Relaxed surfaces of TiMoN2 (Pmmn)

Miller indices refer to the conventional cell with roughly a = 2.9 Å, b = 5.4 Å, c = 5.0 Å. A slab's termination, or an adsorbate's site, needn't be the most stable one. Unless it was free, the lattice is the bulk crystal's, which may come from another functional.

A (001) slab with F added as an adsorbate (FMo12N24Ti12), relaxed in r2SCAN with the first 24 atoms held:
49
Lattice="2.8756 5.4006 0 -5.7513 5.4006 0 0 0 23.774" pbc="T T F"
Mo -3.595 4.05 6.263
Mo -0.719 4.05 6.263
Mo 2.157 4.05 6.263
N -2.157 2.729 6.912
N 0.719 2.729 6.912
N -5.032 5.372 6.912
N -2.157 5.372 6.912
N 0.719 5.372 6.912
N -2.157 8.129 6.912
Ti -0.719 1.35 7.673
Ti -3.595 6.751 7.673
Ti -0.719 6.751 7.673
Ti -2.157 4.05 8.605
Ti 0.719 4.05 8.605
Ti -2.157 9.451 8.605
N -0.719 2.703 9.394
N -3.595 5.398 9.394
N -0.719 5.398 9.394
N 2.157 5.398 9.394
N -3.595 8.103 9.394
N -0.719 8.103 9.394
Mo 0.719 1.35 10.166
Mo -2.157 6.751 10.166
Mo 0.719 6.751 10.166
Mo -3.595 4.052 11.106
Mo -0.719 4.052 11.106
Mo 2.156 4.051 11.105
N -2.157 2.701 11.881
N 0.72 2.7 11.881
N -5.033 5.404 11.88
N -2.158 5.403 11.881
N 0.719 5.402 11.882
N -2.157 8.1 11.88
Ti -0.718 1.355 12.661
Ti -0.721 6.749 12.661
Ti -3.595 6.752 12.706
Ti 0.734 4.049 13.574
Ti -2.173 4.056 13.575
Ti -2.157 9.454 13.586
N -3.595 5.429 14.326
N -3.596 8.078 14.325
N -0.697 2.663 14.364
N -0.744 5.443 14.365
N 2.18 5.454 14.363
N -0.744 8.053 14.363
Mo 0.718 6.752 15.027
Mo 0.667 1.358 15.071
Mo -2.107 6.749 15.071
F -3.597 6.755 16.634

A (001) slab with F added as an adsorbate (FMo12N24Ti12), relaxed in r2SCAN with the first 24 atoms held:
49
Lattice="2.8756 5.4006 0 -5.7513 5.4006 0 0 0 23.774" pbc="T T F"
Mo -3.595 4.05 6.263
Mo -0.719 4.05 6.263
Mo 2.157 4.05 6.263
N -2.157 2.729 6.912
N 0.719 2.729 6.912
N -5.032 5.372 6.912
N -2.157 5.372 6.912
N 0.719 5.372 6.912
N -2.157 8.129 6.912
Ti -0.719 1.35 7.673
Ti -3.595 6.751 7.673
Ti -0.719 6.751 7.673
Ti -2.157 4.05 8.605
Ti 0.719 4.05 8.605
Ti -2.157 9.451 8.605
N -0.719 2.703 9.394
N -3.595 5.398 9.394
N -0.719 5.398 9.394
N 2.157 5.398 9.394
N -3.595 8.103 9.394
N -0.719 8.103 9.394
Mo 0.719 1.35 10.166
Mo -2.157 6.751 10.166
Mo 0.719 6.751 10.166
Mo -3.594 4.05 11.108
Mo 2.155 4.049 11.108
Mo -0.719 4.053 11.108
N -2.152 2.701 11.877
N 0.715 2.7 11.876
N -5.033 5.398 11.878
N -2.157 5.398 11.873
N 0.72 5.399 11.879
N -2.157 8.106 11.88
Ti -0.719 1.344 12.658
Ti -3.58 6.75 12.685
Ti -0.734 6.751 12.683
Ti -2.162 4.041 13.607
Ti 0.722 4.038 13.602
Ti -2.153 9.432 13.599
N -3.607 8.049 14.335
N -0.711 8.045 14.335
N -0.719 2.676 14.362
N -3.584 5.419 14.376
N -0.729 5.421 14.378
N 2.159 5.419 14.358
Mo 0.702 1.35 14.989
Mo 0.736 6.749 14.989
Mo -2.157 6.711 15.078
F -2.175 7.583 16.798
